Relaxed crystal structures

NbPdS3 (P-31m), relaxed in r2SCAN+rVV10:
{"group": "P-31m", "cell": {"a": 5.985, "c": 5.797}, "sites": [["Pd", "1a", 0, 0, 0], ["Pd", "1b", 0, 0, 0.5], ["Nb", "2c", "1/3", "2/3", 0], ["S", "6k", 0.3425, 0, 0.2567]]}

NbPdS3 (C2/m), relaxed in r2SCAN+rVV10:
{"group": "C2/m", "cell": {"a": 13.976, "b": 3.262, "c": 9.592, "beta": 114.18}, "sites": [["Pd", "2a", 0, 0, 0], ["Pd", "2c", 0, 0, 0.5], ["Nb", "4i", 0.1182, 0.5, 0.3099], ["S", "4i", 0.9698, 0, 0.2304], ["S", "4i", 0.1774, 0, 0.1673], ["S", "4i", 0.1716, 0, 0.5264]]}

NbPdS3 (C2/m), relaxed in r2SCAN+rVV10:
{"group": "C2/m", "cell": {"a": 36.349, "b": 3.425, "c": 7.749, "beta": 124.16}, "sites": [["Pd", "2a", 0, 0, 0], ["Pd", "2d", 0, 0.5, 0.5], ["Pd", "4i", 0.2094, 0.5, 0.9306], ["Nb", "4i", 0.0733, 0.5, 0.9748], ["Nb", "4i", 0.1472, 0, 0.945], ["S", "4i", 0.0147, 0, 0.7492], ["S", "4i", 0.0781, 0, 0.2193], ["S", "4i", 0.0918, 0.5, 0.7079], ["S", "4i", 0.154, 0.5, 0.1981], ["S", "4i", 0.168, 0, 0.6924], ["S", "4i", 0.2302, 0, 0.1805]]}

NbPdS3 (C2/m), relaxed in r2SCAN+rVV10:
{"group": "C2/m", "cell": {"a": 18.025, "b": 3.292, "c": 6.606, "beta": 100.84}, "sites": [["Pd", "2a", 0, 0, 0], ["Pd", "2c", 0, 0, 0.5], ["Nb", "4i", 0.1544, 0.5, 0.0703], ["S", "4i", 0.0997, 0, 0.2876], ["S", "4i", 0.0947, 0, 0.8043], ["S", "4i", 0.2558, 0, 0.2018]]}

NbPdS3 (Pmc21), relaxed in r2SCAN+rVV10:
{"group": "Pmc2_1", "cell": {"a": 3.376, "b": 6.365, "c": 17.708}, "sites": [["S", "2a", 0, 0.9152, 0.9776], ["S", "2a", 0, 0.4447, 0.0197], ["Nb", "2b", 0.5, 0.7184, 0.053], ["S", "2b", 0.5, 0.0349, 0.1312], ["S", "2b", 0.5, 0.5582, 0.178], ["Nb", "2a", 0, 0.8362, 0.2039], ["S", "2a", 0, 0.1778, 0.2907], ["S", "2a", 0, 0.6979, 0.3347], ["Pd", "2b", 0.5, 0.9474, 0.3324], ["Pd", "2a", 0, 0.3857, 0.4038]]}

NbPdS3 (Pm), relaxed in r2SCAN+rVV10:
{"group": "Pm", "cell": {"a": 6.306, "b": 3.374, "c": 71.865, "beta": 91.77}, "sites": [["Nb", "1b", 0.049, 0.5, 0.0128], ["Nb", "1a", 0.1876, 0, 0.0514], ["Nb", "1b", 0.3321, 0.5, 0.0901], ["Nb", "1a", 0.4778, 0, 0.1283], ["Nb", "1b", 0.6254, 0.5, 0.1669], ["Nb", "1a", 0.7719, 0, 0.2052], ["Nb", "1b", 0.9197, 0.5, 0.2438], ["Nb", "1a", 0.0662, 0, 0.282], ["Nb", "1b", 0.214, 0.5, 0.3206], ["Nb", "1a", 0.3605, 0, 0.3589], ["Nb", "1b", 0.5084, 0.5, 0.3975], ["Nb", "1a", 0.655, 0, 0.4357], ["Nb", "1b", 0.8023, 0.5, 0.4743], ["Nb", "1a", 0.9477, 0, 0.5126], ["Nb", "1b", 0.0926, 0.5, 0.5514], ["Nb", "1a", 0.2242, 0, 0.5889], ["S", "1a", 0.2488, 0, 0.9952], ["S", "1a", 0.7726, 0, 0.0048], ["S", "1b", 0.3767, 0.5, 0.0326], ["S", "1b", 0.9047, 0.5, 0.0443], ["S", "1a", 0.5159, 0, 0.0709], ["S", "1a", 0.0496, 0, 0.0832], ["S", "1b", 0.6627, 0.5, 0.1092], ["S", "1b", 0.1943, 0.5, 0.1218], ["S", "1a", 0.8078, 0, 0.1476], ["S", "1a", 0.3428, 0, 0.1603], ["S", "1b", 0.9565, 0.5, 0.186], ["S", "1b", 0.4883, 0.5, 0.1988], ["S", "1a", 0.1019, 0, 0.2245], ["S", "1a", 0.6371, 0, 0.2371], ["S", "1b", 0.2507, 0.5, 0.2629], ["S", "1b", 0.7826, 0.5, 0.2756], ["S", "1a", 0.3962, 0, 0.3013], ["S", "1a", 0.9314, 0, 0.314], ["S", "1b", 0.545, 0.5, 0.3397], ["S", "1b", 0.0769, 0.5, 0.3525], ["S", "1a", 0.6906, 0, 0.3782], ["S", "1a", 0.2258, 0, 0.3908], ["S", "1b", 0.8394, 0.5, 0.4166], ["S", "1b", 0.3714, 0.5, 0.4293], ["S", "1a", -0.0149, 0, 0.4551], ["S", "1a", 0.52, 0, 0.4677], ["S", "1b", 0.1326, 0.5, 0.4935], ["S", "1b", 0.6646, 0.5, 0.5061], ["S", "1a", 0.2754, 0, 0.5322], ["S", "1a", 0.8099, 0, 0.5444], ["S", "1b", 0.4192, 0.5, 0.5713], ["S", "1b", 0.9428, 0.5, 0.5826], ["S", "1a", 0.5626, 0, 0.6126], ["S", "1a", 0.0847, 0, 0.6206], ["Pd", "1b", 0.3327, 0.5, 0.622], ["Pd", "1a", 0.7972, 0, 0.6389], ["S", "1a", 0.0335, 0, 0.6644], ["S", "1a", 0.5415, 0, 0.6625], ["Pd", "1b", 0.2878, 0.5, 0.6632], ["Pd", "1a", 0.7867, 0, 0.6877], ["S", "1a", 0.0377, 0, 0.712], ["S", "1a", 0.5427, 0, 0.7114], ["Pd", "1b", 0.29, 0.5, 0.7116], ["Pd", "1a", 0.796, 0, 0.7358], ["S", "1a", 0.0506, 0, 0.7599], ["S", "1a", 0.5554, 0, 0.7598], ["Pd", "1b", 0.3029, 0.5, 0.7598], ["Pd", "1a", 0.8109, 0, 0.7839], ["S", "1a", 0.0671, 0, 0.8079], ["S", "1a", 0.5719, 0, 0.808], ["Pd", "1b", 0.3194, 0.5, 0.8079], ["Pd", "1a", 0.8288, 0, 0.832], ["S", "1a", 0.0867, 0, 0.8558], ["S", "1a", 0.5916, 0, 0.8562], ["Pd", "1b", 0.3391, 0.5, 0.856], ["Pd", "1a", 0.8509, 0, 0.8801], ["S", "1a", 0.1128, 0, 0.9035], ["S", "1a", 0.6179, 0, 0.9047], ["Pd", "1b", 0.3652, 0.5, 0.904], ["Pd", "1a", 0.8838, 0, 0.9282], ["S", "1a", 0.1568, 0, 0.9504], ["S", "1a", 0.6625, 0, 0.9537], ["Pd", "1b", 0.4096, 0.5, 0.9512], ["Pd", "1a", 0.9482, 0, 0.9766]]}

NbPdS3 (Pmma), relaxed in r2SCAN+rVV10:
{"group": "Pmma", "cell": {"a": 12.399, "b": 3.373, "c": 9.221}, "sites": [["Pd", "2b", 0, 0.5, 0], ["Pd", "2e", 0.25, 0, 0.8574], ["Nb", "2e", 0.25, 0, 0.2656], ["Nb", "2f", 0.25, 0.5, 0.5679], ["S", "4i", 0.1251, 0, 0.0462], ["S", "4j", 0.1244, 0.5, 0.3594], ["S", "4i", 0.1246, 0, 0.6709]]}

NbPdS3 (Pm), relaxed in r2SCAN+rVV10:
{"group": "Pm", "cell": {"a": 6.439, "b": 6.666, "c": 35.004, "beta": 89.84}, "sites": [["Nb", "1a", 0.0851, 0, 0.0734], ["Nb", "1b", 0.097, 0.5, 0.073], ["Nb", "2c", 0.2163, 0.2501, 0.1498], ["Nb", "1a", 0.3496, 0, 0.2299], ["Nb", "1b", 0.3495, 0.5, 0.2299], ["Nb", "2c", 0.4835, 0.2498, 0.309], ["Nb", "1a", 0.6162, 0, 0.3877], ["Nb", "1b", 0.6161, 0.5, 0.3877], ["Nb", "2c", 0.7484, 0.2503, 0.4671], ["Nb", "1a", 0.8714, 0, 0.5457], ["Nb", "1b", 0.8789, 0.5, 0.5456], ["Nb", "2c", 0.9932, 0.2483, 0.6252], ["S", "2c", 0.2822, 0.2428, 0.0327], ["S", "2c", 0.8204, 0.2531, 0.0574], ["S", "1a", 0.4067, 0, 0.1115], ["S", "1b", 0.4109, 0.5, 0.1115], ["S", "1a", 0.9397, 0, 0.1378], ["S", "1b", 0.9411, 0.5, 0.1365], ["S", "2c", 0.5351, 0.2501, 0.1901], ["S", "2c", 0.0742, 0.2504, 0.2162], ["S", "1a", 0.6689, 0, 0.2691], ["S", "1b", 0.6688, 0.5, 0.2691], ["S", "1a", 0.2072, 0, 0.2957], ["S", "1b", 0.2074, 0.5, 0.2957], ["S", "2c", 0.8035, 0.2499, 0.3479], ["S", "2c", 0.3389, 0.25, 0.3746], ["S", "1a", 0.9341, 0, 0.4271], ["S", "1b", 0.9342, 0.5, 0.4271], ["S", "1a", 0.4725, 0, 0.4534], ["S", "1b", 0.4723, 0.5, 0.4533], ["S", "2c", 0.0663, 0.2489, 0.5069], ["S", "2c", 0.5993, 0.2523, 0.5323], ["S", "1a", 0.1819, 0, 0.5867], ["S", "1b", 0.1903, 0.5, 0.5886], ["S", "1a", 0.7188, 0, 0.6113], ["S", "1b", 0.7249, 0.5, 0.6101], ["S", "2c", 0.2927, 0.2346, 0.6664], ["S", "2c", 0.7814, 0.2651, 0.6879], ["S", "2c", 0.1655, 0.2706, 0.7568], ["S", "2c", 0.6631, 0.2302, 0.7788], ["S", "2c", 0.2799, 0.2301, 0.849], ["S", "2c", 0.7769, 0.2705, 0.8709], ["S", "2c", 0.1698, 0.271, 0.9398], ["S", "2c", 0.6661, 0.2295, 0.9633], ["Pd", "1a", 0.2269, 0, 0.7147], ["Pd", "1a", 0.7147, 0, 0.7289], ["Pd", "1b", 0.5075, 0.5, 0.6822], ["Pd", "1b", 0.44, 0.5, 0.7666], ["Pd", "1a", 0.2333, 0, 0.8992], ["Pd", "1a", 0.714, 0, 0.9124], ["Pd", "1b", 0.5029, 0.5, 0.8612], ["Pd", "1b", 0.4428, 0.5, 0.95], ["Pd", "1b", -0.0203, 0.5, 0.7205], ["Pd", "1b", -0.0284, 0.5, 0.9056], ["Pd", "1a", 0.4713, 0, 0.8138], ["Pd", "1a", 0.4897, 0, 0.0002], ["Pd", "2c", -0.0289, 0.2509, 0.8139], ["Pd", "2c", -0.0183, 0.2497, -0.0028]]}

NbPdS3 (P21/m), relaxed in r2SCAN+rVV10:
{"group": "P2_1/m", "cell": {"a": 9.081, "b": 3.405, "c": 5.93, "beta": 93.07}, "sites": [["Nb", "2e", 0.1537, 0.25, 0.0131], ["S", "2e", 0.3898, 0.25, 0.2555], ["S", "2e", 0.2484, 0.75, 0.7402], ["S", "2e", 0.06, 0.75, 0.2639], ["Pd", "2e", 0.563, 0.75, 0.2123]]}

NbPdS3 (Immm), relaxed in r2SCAN+rVV10:
{"group": "Immm", "cell": {"a": 3.413, "b": 9.75, "c": 12.352}, "sites": [["Pd", "2a", 0, 0, 0], ["Pd", "2d", 0.5, 0, 0.5], ["Nb", "4h", 0, 0.228, 0.5], ["S", "8l", 0, 0.1792, 0.1258], ["S", "4i", 0, 0, 0.3743]]}

NbPdS3 (P2/m), relaxed in r2SCAN+rVV10:
{"group": "P2/m", "cell": {"a": 6.288, "b": 3.386, "c": 18.053, "beta": 98.31}, "sites": [["Pd", "1a", 0, 0, 0], ["Pd", "1c", 0, 0, 0.5], ["Pd", "2n", 0.5403, 0.5, 0.4229], ["Nb", "2n", 0.1838, 0.5, 0.1447], ["Nb", "2m", 0.3702, 0, 0.2969], ["S", "2m", 0.3434, 0, 0.0694], ["S", "2m", 0.8929, 0, 0.1185], ["S", "2n", 0.538, 0.5, 0.224], ["S", "2n", 0.0811, 0.5, 0.2714], ["S", "2m", 0.7535, 0, 0.3823], ["S", "2m", 0.2846, 0, 0.4272]]}

NbPdS3 (R-3), relaxed in r2SCAN+rVV10:
{"group": "R-3", "cell": {"a": 25.624, "c": 3.266}, "sites": [["Nb", "18f", 0.2511, 0.158, 0.409], ["Pd", "18f", 0.1993, 0.0278, 0.0103], ["S", "18f", 0.1667, 0.1023, 0.9151], ["S", "18f", 0.2758, 0.2393, 0.9154], ["S", "18f", 0.2922, 0.1141, 0.9128]]}

NbPdS3 (Pm), no spin, relaxed in r2SCAN+rVV10:
{"group": "Pm", "cell": {"a": 6.434, "b": 6.669, "c": 34.969, "beta": 89.7}, "sites": [["Nb", "1a", 0.0851, 0, 0.0734], ["Nb", "1b", 0.0988, 0.5, 0.0734], ["Nb", "2c", 0.2169, 0.2572, 0.1499], ["Nb", "1a", 0.3542, 0, 0.2319], ["Nb", "1b", 0.3515, 0.5, 0.2305], ["Nb", "2c", 0.4821, 0.2422, 0.3076], ["Nb", "1a", 0.616, 0, 0.3864], ["Nb", "1b", 0.6179, 0.5, 0.3875], ["Nb", "2c", 0.7544, 0.2564, 0.4682], ["Nb", "1a", 0.8752, 0, 0.5453], ["Nb", "1b", 0.879, 0.5, 0.5436], ["Nb", "2c", 0.9982, 0.2474, 0.6249], ["S", "2c", 0.2835, 0.2425, 0.0328], ["S", "2c", 0.8214, 0.2529, 0.0575], ["S", "1a", 0.405, 0, 0.1119], ["S", "1b", 0.4144, 0.5, 0.111], ["S", "1a", 0.9434, 0, 0.1382], ["S", "1b", 0.9383, 0.5, 0.1365], ["S", "2c", 0.5332, 0.2488, 0.1902], ["S", "2c", 0.0779, 0.2492, 0.2162], ["S", "1a", 0.6773, 0, 0.2685], ["S", "1b", 0.6698, 0.5, 0.2696], ["S", "1a", 0.201, 0, 0.2962], ["S", "1b", 0.21, 0.5, 0.2962], ["S", "2c", 0.8025, 0.2517, 0.3475], ["S", "2c", 0.3418, 0.2515, 0.3743], ["S", "1a", 0.9306, 0, 0.4269], ["S", "1b", 0.9358, 0.5, 0.4263], ["S", "1a", 0.4811, 0, 0.4529], ["S", "1b", 0.4751, 0.5, 0.4529], ["S", "2c", 0.0722, 0.2469, 0.5067], ["S", "2c", 0.6014, 0.25, 0.5326], ["S", "1a", 0.1866, 0, 0.5861], ["S", "1b", 0.1909, 0.5, 0.5878], ["S", "1a", 0.723, 0, 0.6111], ["S", "1b", 0.7312, 0.5, 0.6094], ["S", "2c", 0.2984, 0.2338, 0.6659], ["S", "2c", 0.7858, 0.2653, 0.6876], ["S", "2c", 0.1702, 0.2706, 0.7565], ["S", "2c", 0.6675, 0.2302, 0.7786], ["S", "2c", 0.2837, 0.23, 0.8489], ["S", "2c", 0.7804, 0.2705, 0.8708], ["S", "2c", 0.1723, 0.271, 0.9398], ["S", "2c", 0.6682, 0.2294, 0.9632], ["Pd", "1a", 0.2328, 0, 0.7142], ["Pd", "1a", 0.7193, 0, 0.7287], ["Pd", "1b", 0.5116, 0.5, 0.6817], ["Pd", "1b", 0.4445, 0.5, 0.7663], ["Pd", "1a", 0.2362, 0, 0.8992], ["Pd", "1a", 0.7168, 0, 0.9123], ["Pd", "1b", 0.5064, 0.5, 0.8611], ["Pd", "1b", 0.4452, 0.5, 0.95], ["Pd", "1b", -0.0162, 0.5, 0.7203], ["Pd", "1b", -0.0254, 0.5, 0.9055], ["Pd", "1a", 0.4756, 0, 0.8137], ["Pd", "1a", 0.4917, 0, 0.0003], ["Pd", "2c", -0.0247, 0.2509, 0.8137], ["Pd", "2c", -0.0166, 0.2492, -0.0028]]}

NbPdS3 (C2/c), relaxed in r2SCAN+rVV10:
{"group": "C2/c", "cell": {"a": 36.767, "b": 3.322, "c": 12.359, "beta": 95.2}, "sites": [["Pd", "4a", 0, 0, 0], ["Pd", "4c", 0.25, 0.25, 0], ["Pd", "8f", 0.0478, 0.3831, 0.7611], ["Nb", "8f", 0.1207, 0.2317, 0.2778], ["Nb", "8f", 0.1994, 0.2623, 0.7945], ["S", "8f", -0.0005, 0.4939, 0.6278], ["S", "8f", 0.0947, 0.2732, 0.8969], ["S", "8f", 0.0933, 0.2735, 0.646], ["S", "8f", 0.1732, 0.2358, 0.4157], ["S", "8f", 0.1718, 0.2369, 0.1622], ["S", "8f", 0.2483, 0.2557, 0.6441]]}
